Relaxed surfaces of MgSn3Ag2Se2S6 (R-3m)

Miller indices refer to the conventional cell with roughly a = 7.7 Å, c = 18.8 Å. A slab's termination, or an adsorbate's site, needn't be the most stable one. Unless it was free, the lattice is the bulk crystal's, which may come from another functional.

A (01-12) slab (4 Ag, 2 Mg, 12 S, 4 Se and 6 Sn atoms), relaxed in r2SCAN with the first 13 atoms held:
28
Lattice="7.6482 0 0 0 7.7151 0 0 0 23.6647" pbc="T T F"
S 3.933 3.858 10.806
Se 3.681 0 10.889
Sn 5.635 1.929 10.92
Sn 5.635 5.786 10.92
S 7.337 0 11.033
Se 7.59 3.858 10.95
Ag 2.288 3.858 12.631
S 5.579 1.743 13.487
S 5.579 5.972 13.487
Sn 3.69 0 13.636
Mg 7.514 0 13.636
S 1.8 1.743 13.784
S 1.8 5.972 13.784
Ag 6.289 0 7.806
S 1.769 2.126 7.814
S 1.769 5.589 7.814
S 5.707 2.231 8.291
Mg 3.536 3.858 8.312
S 5.707 5.484 8.291
Sn 0.149 3.858 8.355
Ag 1.358 0 9.106
Ag 5.198 3.858 14.869
Sn 1.752 1.973 16.23
Sn 1.752 5.742 16.23
Se 3.72 0 16.393
S 0.14 0 16.48
Se 7.565 3.858 16.592
S 3.436 3.858 16.669

A (0001) slab (8 Ag, 4 Mg, 24 S, 8 Se and 12 Sn atoms), relaxed in r2SCAN:
56
Lattice="7.7151 0 0 0 13.3629 0 0 0 26.8344" pbc="T T F"
Mg 0 13.345 7.812
Se 0 4.417 8.639
Se 3.858 11.174 8.697
S 3.858 4.706 8.792
S 2.114 7.721 8.803
S 5.601 7.721 8.803
S 1.816 1.022 8.889
S 5.899 1.022 8.889
S 0 11.25 8.889
Ag 3.858 2.346 9.056
Ag 0 8.793 9.132
Sn 1.949 5.615 10.196
Sn 5.766 5.615 10.196
Sn 3.858 8.844 10.233
Sn 0 2.333 10.348
Sn 1.977 12.192 10.373
Sn 5.738 12.192 10.373
S 0 6.452 11.701
S 1.76 3.484 11.753
S 5.955 3.484 11.753
S 2.128 10.096 11.775
S 5.587 10.096 11.775
S 3.858 13.159 11.815
Se 0 0.011 11.875
Se 3.858 6.673 11.886
Ag 3.858 2.249 12.14
Ag 0 8.878 12.175
Mg 0 4.509 13.379
Mg 3.858 11.081 13.456
Ag 3.858 6.712 14.659
Ag 0 13.342 14.695
Se 0 8.918 14.949
Se 3.858 2.216 14.959
S 0 2.431 15.019
S 1.729 5.494 15.06
S 5.986 5.494 15.06
S 3.858 9.139 15.134
S 2.097 12.106 15.081
S 5.618 12.106 15.081
Sn 1.88 3.398 16.462
Sn 5.835 3.398 16.462
Sn 3.858 13.257 16.487
Sn 0 6.746 16.601
Sn 1.908 9.975 16.638
Sn 5.807 9.975 16.638
Ag 3.858 6.797 17.702
Ag 0 13.244 17.779
S 2.042 1.205 17.945
S 5.673 1.205 17.945
S 3.858 4.34 17.945
S 1.744 7.869 18.032
S 5.971 7.869 18.032
S 0 10.884 18.043
Se 0 4.416 18.138
Se 3.858 11.173 18.195
Mg 3.858 2.245 19.022

A (01-12) slab (8 Ag, 4 Mg, 24 S, 8 Se and 12 Sn atoms), relaxed in r2SCAN with the first 26 atoms held:
56
Lattice="7.7151 0 0 0 15.2963 0 0 0 25.2627" pbc="T T F"
S 3.858 3.715 10.806
S 3.858 11.363 10.806
Sn 1.929 2.013 10.92
Sn 5.786 2.013 10.92
Se 0 3.968 10.889
Sn 1.929 9.661 10.92
Sn 5.786 9.661 10.92
Se 0 11.616 10.889
Se 3.858 0.058 10.95
S 0 0.311 11.033
Se 3.858 7.706 10.95
S 0 7.959 11.033
Ag 3.858 5.36 12.631
Ag 3.858 13.008 12.631
S 1.743 2.069 13.487
S 5.972 2.069 13.487
S 1.743 9.717 13.487
S 5.972 9.717 13.487
Mg 0 0.134 13.636
Sn 0 3.959 13.636
Mg 0 7.783 13.636
Sn 0 11.607 13.636
S 1.743 5.848 13.784
S 5.972 5.848 13.784
S 1.743 13.496 13.784
S 5.972 13.496 13.784
S 2.135 5.843 7.836
S 5.58 5.843 7.836
Ag 0 9.025 7.815
S 2.169 13.602 7.832
S 5.546 13.602 7.832
Sn 3.858 0.049 8.344
Mg 3.858 3.944 8.303
Sn 3.858 7.458 8.344
S 2.234 9.589 8.315
S 5.481 9.589 8.315
Mg 3.858 11.831 8.312
S 2.096 1.959 8.362
S 5.619 1.959 8.362
Ag 0 14.178 8.89
Ag 0 6.275 9.078
Ag 3.858 2.414 14.76
Ag 3.858 10.263 14.779
Sn 2.023 5.682 16.244
Sn 5.692 5.682 16.244
Sn 2.041 13.638 16.213
Sn 5.674 13.638 16.213
Se 0 3.752 16.324
Se 0 11.661 16.401
Se 3.858 0.181 16.605
Se 3.858 7.565 16.602
S 0 15.116 16.554
S 3.858 4.012 16.699
Ag 0 9.257 16.745
S 3.858 11.909 16.673
S 0 6.993 17.197

A (11-23) slab (16 Ag, 8 Mg, 48 S, 16 Se and 24 Sn atoms), relaxed in r2SCAN:
112
Lattice="13.3244 0 0 4.3129 14.6757 0 0 0 27.5114" pbc="T T F"
Sn 5.192 8.221 7.026
S 11.705 14.432 7.642
Se 2.276 3.285 7.697
S 9.432 7.074 7.72
Se 4.094 10.611 7.725
S 2.998 7.207 7.838
S 12.364 0.699 8.127
S 8.764 3.406 8.215
S 10.919 10.777 8.204
Ag 13.564 13.274 8.537
Ag 11.451 6.261 8.717
Mg 6.656 1.827 8.922
Sn 13.776 2.487 9.041
Sn 7.867 5.68 9.014
Mg 8.894 9.226 8.95
Sn 10.103 13.115 8.975
S 4.47 0.485 9.112
Sn 15.673 9.234 9.055
Ag 3.318 5.147 9.331
S 6.592 7.91 9.261
S 5.721 4.283 9.619
Se 13.254 7.956 9.631
S 7.914 11.534 9.63
Ag 5.474 11.705 9.594
Se 10.897 0.476 9.739
S 14.351 11.357 9.738
S 12.126 4.179 9.839
Sn 9.89 3 10.429
Sn 12.093 10.282 10.409
Ag 3.208 0.449 11.18
S 7.734 1.807 11.227
S 9.93 9.128 11.234
S 0.934 1.68 11.34
Ag 5.275 7.817 11.311
Se 8.832 5.321 11.438
S 3.06 8.98 11.402
Se 11.044 12.625 11.41
S 2.038 5.334 11.511
S 4.225 12.663 11.507
Sn 8.705 11.261 12.026
Sn 6.505 3.917 12.059
Sn 12.244 0.283 12.183
Mg 13.24 3.966 12.232
Sn 14.311 7.592 12.166
Mg 15.416 11.31 12.151
S 11.12 2.539 12.689
S 13.302 9.884 12.691
Ag 8.051 0.041 12.911
Se 4.288 2.54 12.877
Se 6.498 9.882 12.877
S 5.42 6.032 12.999
Ag 10.215 7.413 12.951
S 7.593 13.389 12.953
S 14.542 13.585 13.025
S 12.346 6.225 13.066
Sn 5.418 12.249 13.747
Sn 3.207 4.935 13.765
S 9.604 10.959 14.446
S 7.408 3.599 14.486
S 16.53 11.152 14.513
Ag 9.586 2.467 14.601
S 14.357 3.795 14.559
Se 15.452 7.302 14.634
Ag 11.736 9.771 14.561
Se 4.338 14.644 14.635
S 8.648 7.3 14.82
S 10.831 14.645 14.822
Sn 5.394 2.225 15.328
Sn 7.639 9.592 15.345
Mg 8.71 13.218 15.28
Mg 6.534 5.874 15.36
Sn 13.245 5.923 15.485
Sn 15.445 13.267 15.452
S 4.401 4.521 16.004
S 6.587 11.85 16
Se 10.906 4.558 16.101
S 5.566 8.204 16.109
Se 13.118 11.863 16.074
S 3.379 0.829 16.172
Ag 3.35 9.367 16.201
S 9.903 0.701 16.284
Ag 1.105 2.059 16.331
S 12.02 8.056 16.277
Sn 9.857 6.902 17.103
Sn 12.06 14.184 17.082
S 9.824 13.005 17.672
Se 6.74 2.032 17.773
S 7.599 5.827 17.773
Ag 3.152 5.479 17.918
S 14.036 5.65 17.882
Se 8.696 9.227 17.881
S 16.229 12.901 17.892
Ag 5.308 12.037 18.181
S 15.358 9.274 18.25
S 13.168 2.023 18.399
Sn 3.861 0.021 18.47
Sn 11.847 4.068 18.536
Sn 6.277 7.95 18.457
Sn 14.083 11.504 18.498
Mg 10.981 0.681 18.59
Mg 13.057 7.958 18.561
Ag 10.499 10.922 18.794
Ag 8.386 3.91 18.975
S 11.031 6.407 19.307
S 13.186 13.778 19.297
S 5.273 1.809 19.385
S 5.628 9.977 19.674
Se 4.531 6.573 19.786
S 12.519 10.109 19.792
Se 6.35 13.898 19.814
S 10.245 2.752 19.869
Sn 3.434 8.963 20.485

A (01-15) slab (8 Ag, 4 Mg, 24 S, 8 Se and 12 Sn atoms), relaxed in r2SCAN with the first 22 atoms held:
56
Lattice="7.7151 0 0 3.8576 12.7538 0 0 0 27.4283" pbc="T T F"
S 5.972 12.153 11.798
S 9.458 12.153 11.798
Se 3.858 5.707 11.896
S 7.715 5.971 11.929
Ag 3.858 11.22 12.633
Mg 3.858 1.086 12.756
Sn 5.786 7.463 12.756
Sn 9.644 7.463 12.756
Ag 7.715 3.706 12.879
S 3.858 8.955 13.584
Se 7.715 9.219 13.616
S 2.115 2.774 13.714
S 5.6 2.774 13.714
Sn 3.858 4.546 14.385
S 2.115 6.319 15.055
S 5.6 6.319 15.055
S 3.858 0.138 15.186
Se 3.858 12.627 15.153
Ag 7.715 5.387 15.89
Sn 1.929 1.629 16.013
Sn 5.786 1.629 16.013
Mg 3.858 8.006 16.013
S 6.079 1.952 7.233
S 9.056 5.194 8.184
Sn 7.124 3.777 8.403
Se 7.744 11.554 8.571
S 3.937 11.879 8.56
S 5.592 5.55 8.715
Sn 5.804 0.586 9.347
Ag 3.392 4.383 9.32
Mg 7.62 6.779 9.546
Sn 1.938 0.412 9.603
Ag 3.871 9.813 9.883
S 3.763 2.058 10.201
S 9.491 8.588 10.395
S 5.998 8.663 10.438
Se 7.711 2.226 10.481
Sn 7.784 10.375 11.088
Ag 7.682 10.606 16.021
S 7.712 3.122 16.808
S 9.835 9.753 16.835
Se 3.854 3.384 16.904
S 5.578 9.684 16.862
Sn 3.884 11.472 17.654
S 1.842 0.394 18.295
S 6.03 0.502 18.374
S 3.69 6.97 18.48
Se 7.738 6.675 18.824
Ag 7.809 12.041 18.923
Sn 9.554 8.595 19.009
Mg 7.94 2.155 19.115
Sn 5.887 8.584 19.095
Ag 2.4 4.991 19.172
Se 3.898 10.185 20.083
S 7.807 9.962 20.187
S 1.159 3.632 20.606
